Relaxed surfaces of K2Be2Si3O9 (P21/c)

Miller indices refer to the conventional cell with roughly a = 10.3 Å, b = 7.0 Å, c = 12.2 Å, beta = 106.7°. A slab's termination, or an adsorbate's site, needn't be the most stable one. Unless it was free, the lattice is the bulk crystal's, which may come from another functional.

A (100) slab (16 Be, 16 K, 72 O and 24 Si atoms), relaxed in r2SCAN:
128
Lattice="6.9096 0 0 0 12.1192 0 0 0 33.9406" pbc="T T F"
K 0.657 3.014 7.859
K 2.797 9.074 7.859
O 3.406 3.957 8.229
Be 2.86 5.39 8.206
O 1.328 5.606 8.166
O 0.049 10.017 8.229
Be 0.594 11.45 8.206
O 2.126 11.665 8.166
O 6.648 0.576 8.457
O 3.716 6.636 8.457
Si 2.727 0.184 9.513
O 2.591 1.831 9.545
Si 0.728 6.243 9.513
O 0.864 7.891 9.545
O 5.162 2.402 9.61
Si 3.653 3.101 9.556
O 6.023 5.943 9.595
O 5.203 8.462 9.61
Si 6.712 9.161 9.556
O 4.342 12.002 9.595
Si 5.673 0.831 9.695
Si 4.692 6.89 9.695
O 1.378 5.628 10.842
O 2.077 11.688 10.842
O 3.461 3.928 10.917
O 6.903 9.988 10.917
O 6.428 0.553 11.102
O 3.936 6.613 11.102
Be 2.831 5.32 11.392
Be 0.624 11.38 11.392
K 6.026 4.181 11.704
K 4.338 10.24 11.704
K 2.545 1.829 12.449
K 0.91 7.889 12.449
Be 6.288 0.726 12.76
Be 4.076 6.786 12.76
O 2.931 5.558 13.04
O 0.524 11.617 13.04
O 4.832 0.354 13.252
O 6.859 2.109 13.295
O 5.532 6.414 13.252
O 3.505 8.168 13.295
O 1.699 3.673 14.444
Si 2.199 5.245 14.449
O 1.756 9.732 14.444
Si 1.256 11.305 14.449
O 2.617 0.105 14.613
Si 0.216 2.968 14.607
Si 6.115 5.867 14.633
O 0.838 6.164 14.613
Si 3.238 9.027 14.607
Si 4.249 11.926 14.633
O 6.037 4.209 14.672
O 4.328 10.268 14.672
O 3.116 5.466 15.724
O 0.339 11.526 15.724
O 4.855 0.463 15.965
O 0.135 2.129 15.982
O 5.509 6.522 15.965
O 3.319 8.189 15.982
Be 6.411 0.596 16.335
Be 3.953 6.656 16.335
K 4.212 3.092 16.387
K 6.152 9.151 16.387
Be 0.498 2.359 17.606
K 0.757 5.923 17.554
Be 2.956 8.418 17.606
K 2.698 11.983 17.554
O 6.774 0.826 17.959
O 2.054 2.492 17.976
O 3.59 6.886 17.959
O 1.4 8.552 17.976
O 6.571 3.549 18.217
O 3.793 9.608 18.217
O 4.292 2.851 19.327
Si 2.66 3.148 19.308
O 2.582 4.806 19.268
Si 3.671 6.047 19.334
O 6.072 8.91 19.327
Si 0.794 9.208 19.308
O 0.873 10.866 19.268
Si 6.693 12.107 19.334
Si 5.654 3.77 19.492
O 5.154 5.342 19.497
Si 4.711 9.829 19.492
O 5.211 11.402 19.497
O 0.05 0.847 20.646
O 3.405 6.906 20.646
O 2.078 2.601 20.689
O 1.377 8.661 20.689
O 6.385 3.457 20.9
O 3.979 9.517 20.9
Be 0.621 2.229 21.18
Be 2.833 8.289 21.18
K 4.365 1.126 21.491
K 6 7.186 21.491
K 2.571 4.834 22.237
K 0.883 10.894 22.237
Be 6.286 3.695 22.549
Be 4.079 9.754 22.549
O 0.481 2.402 22.838
O 2.974 8.462 22.838
O 0.007 5.087 23.024
O 3.448 11.146 23.024
O 4.833 3.387 23.098
O 5.532 9.446 23.098
Si 1.237 2.124 24.246
Si 2.218 8.184 24.246
O 1.748 0.553 24.33
O 2.568 3.072 24.345
O 1.707 6.613 24.33
O 0.887 9.132 24.345
O 4.319 1.124 24.395
Si 4.183 2.772 24.427
Si 0.198 5.914 24.385
O 6.046 7.184 24.395
Si 6.182 8.831 24.427
Si 3.257 11.973 24.385
O 0.261 2.379 25.484
O 3.194 8.439 25.484
Be 6.315 3.624 25.734
O 6.861 5.058 25.712
Be 4.049 9.684 25.734
O 3.504 11.117 25.712
O 4.783 3.409 25.774
O 5.581 9.469 25.774
K 4.112 6 26.082
K 6.252 12.06 26.082

A (100) slab (16 Be, 16 K, 72 O and 24 Si atoms), relaxed in r2SCAN:
128
Lattice="6.9096 0 0 0 12.1192 0 0 0 34.3391" pbc="T T F"
K 0.696 5.102 7.922
K 2.759 11.161 7.922
O 2.926 2.572 8.407
Be 3.953 3.719 8.443
O 0.529 8.632 8.407
Be 6.411 9.778 8.443
O 5.464 3.471 8.567
O 3.396 5.139 8.601
O 4.9 9.531 8.567
O 0.059 11.198 8.601
O 1.691 0.701 9.799
Si 2.165 2.279 9.787
O 1.764 6.761 9.799
Si 1.29 8.339 9.787
O 6.002 1.198 9.941
Si 6.077 2.847 9.914
O 0.784 3.186 9.893
Si 3.243 6.053 9.899
O 4.363 7.257 9.941
Si 4.288 8.906 9.914
O 2.671 9.246 9.893
Si 0.212 12.113 9.899
O 3.025 2.513 11.107
O 0.43 8.572 11.107
O 5.466 3.487 11.256
O 3.348 5.223 11.284
O 4.898 9.546 11.256
O 0.107 11.283 11.284
K 4.223 0.122 11.706
Be 3.928 3.677 11.67
K 6.141 6.181 11.706
Be 6.436 9.737 11.67
K 0.746 2.974 12.855
Be 2.964 5.474 12.906
K 2.709 9.033 12.855
Be 0.491 11.534 12.906
O 3.595 3.948 13.289
O 1.404 5.611 13.267
O 6.769 10.007 13.289
O 2.051 11.67 13.267
O 6.566 0.607 13.513
O 3.798 6.667 13.513
Si 2.659 0.2 14.603
O 2.577 1.858 14.581
O 6.073 5.962 14.622
Si 0.796 6.259 14.603
O 0.878 7.917 14.581
O 4.291 12.021 14.622
Si 3.666 3.097 14.658
Si 6.698 9.157 14.658
Si 5.654 0.82 14.794
O 5.149 2.391 14.812
Si 4.711 6.88 14.794
O 5.215 8.45 14.812
O 3.404 3.946 15.979
O 1.375 5.696 15.978
O 0.051 10.005 15.979
O 2.08 11.756 15.978
O 6.394 0.504 16.197
O 3.97 6.563 16.197
Be 2.828 5.338 16.483
Be 0.627 11.398 16.483
K 6.023 4.21 16.778
K 4.341 10.27 16.778
K 2.569 1.849 17.561
K 0.886 7.909 17.561
Be 6.282 0.722 17.856
Be 4.082 6.781 17.856
O 2.94 5.556 18.143
O 0.515 11.615 18.143
O 4.83 0.363 18.361
O 6.858 2.114 18.36
O 5.535 6.423 18.361
O 3.506 8.174 18.36
O 1.694 3.669 19.527
Si 2.199 5.24 19.545
O 1.76 9.728 19.527
Si 1.256 11.299 19.545
O 2.618 0.098 19.717
Si 0.212 2.962 19.681
Si 6.113 5.86 19.736
O 0.837 6.157 19.717
Si 3.243 9.022 19.681
Si 4.251 11.92 19.736
O 6.032 4.202 19.758
O 4.333 10.261 19.758
O 3.111 5.452 20.826
O 0.343 11.512 20.826
O 0.14 2.112 21.05
O 3.315 8.171 21.05
O 4.858 0.449 21.072
O 5.506 6.508 21.072
Be 6.419 0.586 21.433
Be 3.946 6.645 21.433
K 4.201 3.086 21.484
K 6.163 9.146 21.484
K 0.768 5.938 22.633
K 2.687 11.998 22.633
Be 0.474 2.382 22.669
Be 2.981 8.442 22.669
O 6.803 0.837 23.055
O 2.011 2.573 23.083
O 3.561 6.896 23.055
O 1.443 8.632 23.083
O 6.48 3.547 23.232
O 3.885 9.606 23.232
Si 6.698 0.006 24.44
O 4.239 2.873 24.446
Si 2.622 3.213 24.425
O 2.547 4.862 24.398
Si 3.667 6.066 24.44
O 6.125 8.933 24.446
Si 0.833 9.272 24.425
O 0.908 10.921 24.398
O 5.145 5.359 24.54
O 5.219 11.418 24.54
Si 5.62 3.78 24.553
Si 4.745 9.84 24.553
O 6.85 0.921 25.738
O 3.514 6.98 25.738
O 2.009 2.588 25.772
O 1.446 8.648 25.772
Be 0.499 2.341 25.896
O 6.38 3.488 25.932
Be 2.956 8.401 25.896
O 3.984 9.547 25.932
K 4.151 0.958 26.417
K 6.213 7.017 26.417

A (001) slab (8 Be, 8 K, 36 O and 12 Si atoms), relaxed in r2SCAN:
64
Lattice="6.9096 0 0 0 10.2122 0 0 0 27.1787" pbc="T T F"
O 3.341 1.677 8.356
O 1.191 3.119 8.545
O 5.505 0.256 8.634
O 5.511 3.094 8.588
Be 6.799 3.914 8.628
O 1.199 0.282 8.698
Be 6.822 9.687 8.707
O 6.775 5.431 8.949
Si 1.832 1.722 8.979
Si 4.855 1.685 8.959
O 0.019 8.174 9.038
K 3.313 4.689 9.271
K 3.439 8.868 9.383
Si 6.706 6.783 9.796
O 1.996 1.815 10.639
O 4.643 1.758 10.608
O 5.222 6.909 10.558
O 0.92 6.696 11.03
Si 3.323 1.48 11.542
O 3.883 5.093 11.895
K 0.718 9.425 11.898
K 6.244 3.25 11.969
O 3.313 10.15 11.951
Si 4.737 6.431 12.066
Si 0.848 6.123 12.587
O 3.339 2.55 12.746
O 1.441 4.64 12.775
O 3.957 7.666 12.767
Be 2.994 4.205 12.869
O 6.121 6.044 12.888
Be 4.031 9.312 13.092
O 1.425 7.206 13.612
O 5.485 9.712 13.567
Be 2.879 7.605 14.086
O 0.789 0.661 14.291
Be 3.915 2.5 14.309
O 5.468 2.065 14.404
O 3.57 4.155 14.432
O 2.953 9.251 14.412
Si 6.062 0.582 14.591
Si 2.173 0.274 15.113
K 0.665 3.455 15.21
O 3.596 6.767 15.228
O 3.026 1.612 15.284
K 6.192 7.492 15.28
Si 3.587 5.225 15.637
O 5.989 0.009 16.149
O 4.913 4.89 16.54
O 2.267 4.947 16.571
O 1.687 10.008 16.62
Si 0.204 10.134 17.383
K 3.47 8.049 17.796
K 3.597 2.016 17.908
O 6.891 8.743 18.141
O 0.134 1.274 18.229
Si 2.055 5.02 18.22
Si 5.077 4.983 18.199
O 1.404 6.449 18.545
O 5.71 6.423 18.48
Be 0.088 7.23 18.472
Be 0.111 2.791 18.551
O 1.399 3.611 18.591
O 5.719 3.586 18.633
O 3.569 5.028 18.823
